Relaxed structures from a DFT study of the gas-phase oxidative addition RhCl(PF3) + CH4 → RhH(CH3)Cl(PF3)

They can include metastable forms and fragments. Learned potentials proposed many of the starting structures.

A free molecule (1 C, 1 Cl, 3 F, 4 H, 1 P and 1 Rh atoms, singlet), relaxed in ωB97X-D3(BJ):
11
pbc="F F F"
Rh 1.051 -0.304 -0.385
C 0.232 1.272 0.573
H -0.828 1.46 0.353
H 0.839 2.134 0.269
H 0.368 1.075 1.65
Cl 3.132 0.542 -0.642
F -1.239 -1.695 1.334
P -0.804 -1.303 -0.11
F -1.013 -2.676 -0.811
F -2.117 -0.603 -0.562
H 0.38 0.099 -1.669
